Relaxed structures from a DFT study of these cases, among others:
- an antiparallel bilayer of WS2 in AbA BaB stacking; sites lettered from the bottom, anions in capitals
- an antiparallel bilayer of WS2 in AbA CbC stacking; sites lettered from the bottom, anions in capitals
- an antiparallel bilayer of WS2 midway between AbA BaB and AbA CbC stacking; sites lettered from the bottom, anions in capitals
- an antiparallel bilayer of WS2 in AbA AcA stacking; sites lettered from the bottom, anions in capitals
- an antiparallel bilayer of WS2 sliding from AbA BaB to AbA CbC stacking; sites lettered from the bottom, anions in capitals
- an antiparallel bilayer of WS2 with its upper layer shifted 1/6 of the cell's long diagonal from AbA AcA stacking; sites lettered from the bottom, anions in capitals
- an antiparallel bilayer of WS2 with its upper layer shifted 5/12 of the cell's long diagonal from AbA AcA stacking; sites lettered from the bottom, anions in capitals
- an antiparallel bilayer of WS2 with its upper layer shifted 7/12 of the cell's long diagonal from AbA AcA stacking; sites lettered from the bottom, anions in capitals

They can include metastable forms, forms that only their symmetry keeps from distorting, and reference structures, such as a clean host or a free molecule. Many lattices were held, and may come from another functional.

A free-standing sheet (4 S and 2 W atoms), relaxed in r2SCAN+rVV10:
6
Lattice="2.7482 -1.5867 0 2.7482 1.5867 0 0 0 24" pbc="T T F"
S 0 0 7.022
W 1.832 0 8.587
S 0 0 10.152
S 0 0 13.848
W 3.664 0 15.413
S 0 0 16.978

A free-standing sheet (4 S and 2 W atoms), relaxed in r2SCAN+rVV10 with the layers' lateral shift held:
6
Lattice="2.7482 -1.5867 0 2.7482 1.5867 0 0 0 24" pbc="T T F"
S 0.002 0 7.142
W 1.832 0 8.706
S 5.494 0 10.271
S 0.918 0 13.729
W 4.58 0 15.294
S 0.914 0 16.858

A free-standing sheet (4 S and 2 W atoms), relaxed in r2SCAN+rVV10:
6
Lattice="2.7482 -1.5867 0 2.7482 1.5867 0 0 0 24" pbc="T T F"
S 0 0 7.301
W 1.832 0 8.866
S 0 0 10.431
S 1.832 0 13.569
W 0 0 15.134
S 1.832 0 16.699

A free-standing sheet (4 S and 2 W atoms), relaxed in r2SCAN+rVV10 with the layers' lateral shift held:
6
Lattice="2.7482 -1.5867 0 2.7482 1.5867 0 0 0 24" pbc="T T F"
S 5.495 0 7.273
W 1.832 0 8.837
S 0.001 0 10.403
S 2.289 0 13.597
W 0.458 0 15.163
S 2.291 0 16.727

A free-standing sheet (4 S and 2 W atoms), relaxed in r2SCAN+rVV10 with the layers' lateral shift held:
6
Lattice="2.7482 -1.5867 0 2.7482 1.5867 0 0 0 24" pbc="T T F"
S 5.496 0 7.239
W 1.832 0 8.804
S 0 0 10.369
S 2.748 0 13.631
W 0.916 0 15.196
S 2.749 0 16.761

A free-standing sheet (4 S and 2 W atoms), relaxed in r2SCAN+rVV10 with the layers' lateral shift held:
6
Lattice="2.7482 -1.5867 0 2.7482 1.5867 0 0 0 24" pbc="T T F"
S 0 0 7.244
W 1.832 0 8.809
S 5.496 0 10.373
S 3.207 0 13.627
W 1.374 0 15.191
S 3.206 0 16.756

A free-standing sheet (4 S and 2 W atoms), relaxed in r2SCAN+rVV10:
6
Lattice="2.7482 -1.5867 0 2.7482 1.5867 0 0 0 24" pbc="T T F"
S 0 0 7.264
W 1.832 0 8.829
S 0 0 10.393
S 3.664 0 13.607
W 1.832 0 15.171
S 3.664 0 16.736

A free-standing sheet (4 S and 2 W atoms), relaxed in r2SCAN+rVV10 with the layers' lateral shift held:
6
Lattice="2.7482 -1.5867 0 2.7482 1.5867 0 0 0 24" pbc="T T F"
S 5.495 0 7.13
W 1.832 0 8.695
S 0.002 0 10.259
S 4.578 0 13.741
W 2.748 0 15.305
S 4.582 0 16.87

A free-standing sheet (4 S and 2 W atoms), relaxed in rev-vdW-DF2:
6
Lattice="2.7455 -1.5851 0 2.7455 1.5851 0 0 0 24" pbc="T T F"
S 0 0 7.036
W 1.83 0 8.614
S 0 0 10.194
S 0 0 13.806
W 3.661 0 15.386
S 0 0 16.964

A free-standing sheet (4 S and 2 W atoms), relaxed in rev-vdW-DF2 with the layers' lateral shift held:
6
Lattice="2.7455 -1.5851 0 2.7455 1.5851 0 0 0 24" pbc="T T F"
S 0.002 0 7.147
W 1.83 0 8.725
S 5.489 0 10.305
S 0.917 0 13.695
W 4.576 0 15.275
S 0.913 0 16.853

A free-standing sheet (4 S and 2 W atoms), relaxed in rev-vdW-DF2:
6
Lattice="2.7455 -1.5851 0 2.7455 1.5851 0 0 0 24" pbc="T T F"
S 0 0 7.313
W 1.83 0 8.892
S 0 0 10.472
S 1.83 0 13.528
W 0 0 15.108
S 1.83 0 16.687

A free-standing sheet (4 S and 2 W atoms), relaxed in rev-vdW-DF2 with the layers' lateral shift held:
6
Lattice="2.7455 -1.5851 0 2.7455 1.5851 0 0 0 24" pbc="T T F"
S 5.489 0 7.281
W 1.831 0 8.86
S 0.001 0 10.44
S 2.287 0 13.56
W 0.457 0 15.14
S 2.289 0 16.719

A free-standing sheet (4 S and 2 W atoms), relaxed in rev-vdW-DF2 with the layers' lateral shift held:
6
Lattice="2.7455 -1.5851 0 2.7455 1.5851 0 0 0 24" pbc="T T F"
S 0 0 7.248
W 1.831 0 8.827
S 0 0 10.406
S 2.745 0 13.594
W 0.915 0 15.173
S 2.746 0 16.752

A free-standing sheet (4 S and 2 W atoms), relaxed in rev-vdW-DF2 with the layers' lateral shift held:
6
Lattice="2.7455 -1.5851 0 2.7455 1.5851 0 0 0 24" pbc="T T F"
S 0 0 7.254
W 1.831 0 8.833
S 5.49 0 10.412
S 3.204 0 13.588
W 1.372 0 15.167
S 3.203 0 16.746

A free-standing sheet (4 S and 2 W atoms), relaxed in rev-vdW-DF2:
6
Lattice="2.7455 -1.5851 0 2.7455 1.5851 0 0 0 24" pbc="T T F"
S 0 0 7.276
W 1.83 0 8.855
S 0 0 10.434
S 3.661 0 13.566
W 1.83 0 15.145
S 3.661 0 16.724

A free-standing sheet (4 S and 2 W atoms), relaxed in rev-vdW-DF2 with the layers' lateral shift held:
6
Lattice="2.7455 -1.5851 0 2.7455 1.5851 0 0 0 24" pbc="T T F"
S 5.489 0 7.134
W 1.83 0 8.712
S 0.002 0 10.292
S 4.574 0 13.708
W 2.746 0 15.288
S 4.577 0 16.866

A free-standing sheet (4 S and 2 W atoms), relaxed in optB86b-vdW:
6
Lattice="2.7439 -1.5842 0 2.7439 1.5842 0 0 0 24" pbc="T T F"
S 0 0 7.031
W 1.829 0 8.61
S 0 0 10.19
S 0 0 13.81
W 3.659 0 15.39
S 0 0 16.969

A free-standing sheet (4 S and 2 W atoms), relaxed in optB86b-vdW with the layers' lateral shift held:
6
Lattice="2.7439 -1.5842 0 2.7439 1.5842 0 0 0 24" pbc="T T F"
S 0.002 0 7.138
W 1.829 0 8.717
S 5.486 0 10.298
S 0.917 0 13.702
W 4.573 0 15.283
S 0.912 0 16.862

A free-standing sheet (4 S and 2 W atoms), relaxed in optB86b-vdW:
6
Lattice="2.7439 -1.5842 0 2.7439 1.5842 0 0 0 24" pbc="T T F"
S 0 0 7.303
W 1.829 0 8.881
S 0 0 10.462
S 1.829 0 13.538
W 0 0 15.119
S 1.829 0 16.697

A free-standing sheet (4 S and 2 W atoms), relaxed in optB86b-vdW with the layers' lateral shift held:
6
Lattice="2.7439 -1.5842 0 2.7439 1.5842 0 0 0 24" pbc="T T F"
S 5.486 0 7.271
W 1.829 0 8.85
S 0.001 0 10.431
S 2.285 0 13.569
W 0.457 0 15.15
S 2.288 0 16.729

A free-standing sheet (4 S and 2 W atoms), relaxed in optB86b-vdW with the layers' lateral shift held:
6
Lattice="2.7439 -1.5842 0 2.7439 1.5842 0 0 0 24" pbc="T T F"
S 5.487 0 7.239
W 1.83 0 8.818
S 0 0 10.398
S 2.744 0 13.602
W 0.914 0 15.182
S 2.745 0 16.761

A free-standing sheet (4 S and 2 W atoms), relaxed in optB86b-vdW with the layers' lateral shift held:
6
Lattice="2.7439 -1.5842 0 2.7439 1.5842 0 0 0 24" pbc="T T F"
S 0 0 7.244
W 1.83 0 8.823
S 5.487 0 10.402
S 3.202 0 13.598
W 1.372 0 15.177
S 3.201 0 16.756

A free-standing sheet (4 S and 2 W atoms), relaxed in optB86b-vdW:
6
Lattice="2.7439 -1.5842 0 2.7439 1.5842 0 0 0 24" pbc="T T F"
S 0 0 7.265
W 1.829 0 8.845
S 0 0 10.424
S 3.659 0 13.576
W 1.829 0 15.155
S 3.659 0 16.735

A free-standing sheet (4 S and 2 W atoms), relaxed in optB86b-vdW with the layers' lateral shift held:
6
Lattice="2.7439 -1.5842 0 2.7439 1.5842 0 0 0 24" pbc="T T F"
S 5.486 0 7.126
W 1.829 0 8.706
S 0.002 0 10.286
S 4.571 0 13.714
W 2.744 0 15.294
S 4.575 0 16.874

A free-standing sheet (4 S and 2 W atoms), relaxed in LDA:
6
Lattice="2.7114 -1.5654 0 2.7114 1.5654 0 0 0 24" pbc="T T F"
S 0 0 7.055
W 1.808 0 8.619
S 0 0 10.185
S 0 0 13.815
W 3.615 0 15.381
S 0 0 16.945

A free-standing sheet (4 S and 2 W atoms), relaxed in LDA with the layers' lateral shift held:
6
Lattice="2.7114 -1.5654 0 2.7114 1.5654 0 0 0 24" pbc="T T F"
S 0.002 0 7.188
W 1.807 0 8.753
S 5.421 0 10.319
S 0.905 0 13.681
W 4.519 0 15.247
S 0.902 0 16.812

A free-standing sheet (4 S and 2 W atoms), relaxed in LDA:
6
Lattice="2.7114 -1.5654 0 2.7114 1.5654 0 0 0 24" pbc="T T F"
S 0 0 7.395
W 1.808 0 8.96
S 0 0 10.527
S 1.808 0 13.473
W 0 0 15.04
S 1.808 0 16.605

A free-standing sheet (4 S and 2 W atoms), relaxed in LDA with the layers' lateral shift held:
6
Lattice="2.7114 -1.5654 0 2.7114 1.5654 0 0 0 24" pbc="T T F"
S 5.421 0 7.357
W 1.808 0 8.922
S 0.001 0 10.489
S 2.258 0 13.511
W 0.452 0 15.078
S 2.261 0 16.643

A free-standing sheet (4 S and 2 W atoms), relaxed in LDA with the layers' lateral shift held:
6
Lattice="2.7114 -1.5654 0 2.7114 1.5654 0 0 0 24" pbc="T T F"
S 5.422 0 7.31
W 1.808 0 8.874
S 0.001 0 10.44
S 2.711 0 13.56
W 0.903 0 15.126
S 2.712 0 16.69

A free-standing sheet (4 S and 2 W atoms), relaxed in LDA with the layers' lateral shift held:
6
Lattice="2.7114 -1.5654 0 2.7114 1.5654 0 0 0 24" pbc="T T F"
S 0 0 7.31
W 1.808 0 8.874
S 0 0 10.44
S 3.163 0 13.56
W 1.356 0 15.126
S 3.163 0 16.69

A free-standing sheet (4 S and 2 W atoms), relaxed in LDA:
6
Lattice="2.7114 -1.5654 0 2.7114 1.5654 0 0 0 24" pbc="T T F"
S 0 0 7.337
W 1.808 0 8.902
S 0 0 10.467
S 3.615 0 13.533
W 1.808 0 15.098
S 3.615 0 16.663

A free-standing sheet (4 S and 2 W atoms), relaxed in LDA with the layers' lateral shift held:
6
Lattice="2.7114 -1.5654 0 2.7114 1.5654 0 0 0 24" pbc="T T F"
S 5.422 0 7.168
W 1.808 0 8.733
S 0.001 0 10.299
S 4.518 0 13.701
W 2.711 0 15.267
S 4.52 0 16.832

A free-standing sheet (4 S and 2 W atoms), relaxed in r2SCAN+rVV10 with the layers' lateral shift held:
6
Lattice="2.7482 -1.5867 0 2.7482 1.5867 0 0 0 24" pbc="T T F"
S 2.748 1.584 7.198
W 1.832 0 8.763
S 2.748 -1.584 10.328
S 2.748 0.394 13.672
W 0.916 0.397 15.237
S 2.749 0.399 16.802
